Relaxed crystal structures

La2YAs2 (P4/mbm), relaxed in r2SCAN:
{"group": "P4/mbm", "cell": {"a": 8.067, "c": 4.221}, "sites": [["La", "4g", 0.1491, 0.6491, 0], ["Y", "2b", 0, 0, 0.5], ["As", "4h", 0.3401, 0.8401, 0.5]]}

La2YAs2 (R-3m), relaxed in r2SCAN:
{"group": "R-3m", "cell": {"a": 4.218, "c": 30.192}, "sites": [["Y", "3a", 0, 0, 0], ["As", "6c", 0, 0, 0.3881], ["La", "6c", 0, 0, 0.2213]]}

LaYCu3 (Cmcm), relaxed in r2SCAN:
{"group": "Cmcm", "cell": {"a": 3.82, "b": 26.065, "c": 4.23}, "sites": [["La", "4c", 0, 0.0722, 0.25], ["Y", "4c", 0, 0.7956, 0.25], ["Cu", "4c", 0, 0.3792, 0.25], ["Cu", "4c", 0, 0.4752, 0.25], ["Cu", "4c", 0, 0.6745, 0.25]]}

LaYAu3 (Cmcm), relaxed in r2SCAN:
{"group": "Cmcm", "cell": {"a": 3.788, "b": 28.526, "c": 4.504}, "sites": [["La", "4c", 0, 0.0735, 0.25], ["Y", "4c", 0, 0.7936, 0.25], ["Au", "4c", 0, 0.3758, 0.25], ["Au", "4c", 0, 0.4725, 0.25], ["Au", "4c", 0, 0.6872, 0.25]]}

La2YNi (Pnma), relaxed in r2SCAN:
{"group": "Pnma", "cell": {"a": 7.059, "b": 10.334, "c": 6.456}, "sites": [["La", "8d", 0.1734, 0.0723, 0.1786], ["Y", "4c", 0.0412, 0.25, 0.6627], ["Ni", "4c", 0.3829, 0.25, 0.4377]]}

LaY2Ir (Pnma), relaxed in r2SCAN:
{"group": "Pnma", "cell": {"a": 7.296, "b": 9.585, "c": 6.578}, "sites": [["La", "4c", 0.0475, 0.25, 0.136], ["Y", "8d", 0.1671, 0.0667, 0.6726], ["Ir", "4c", 0.3769, 0.25, 0.9421]]}

LaYCu3 (Cmcm), relaxed in r2SCAN:
{"group": "Cmcm", "cell": {"a": 3.651, "b": 26.624, "c": 4.3}, "sites": [["Y", "4c", 0, 0.0664, 0.25], ["La", "4c", 0, 0.801, 0.25], ["Cu", "4c", 0, 0.3887, 0.25], ["Cu", "4c", 0, 0.4785, 0.25], ["Cu", "4c", 0, 0.6591, 0.25]]}

LaYAu3 (P4/nmm), relaxed in r2SCAN:
{"group": "P4/nmm", "origin": 2, "cell": {"a": 3.745, "c": 16.717}, "sites": [["La", "2c", 0.25, 0.25, 0.6449], ["Y", "2c", 0.25, 0.25, 0.867], ["Au", "2c", 0.25, 0.25, 0.0469], ["Au", "2c", 0.25, 0.25, 0.2306], ["Au", "2c", 0.25, 0.25, 0.4536]]}
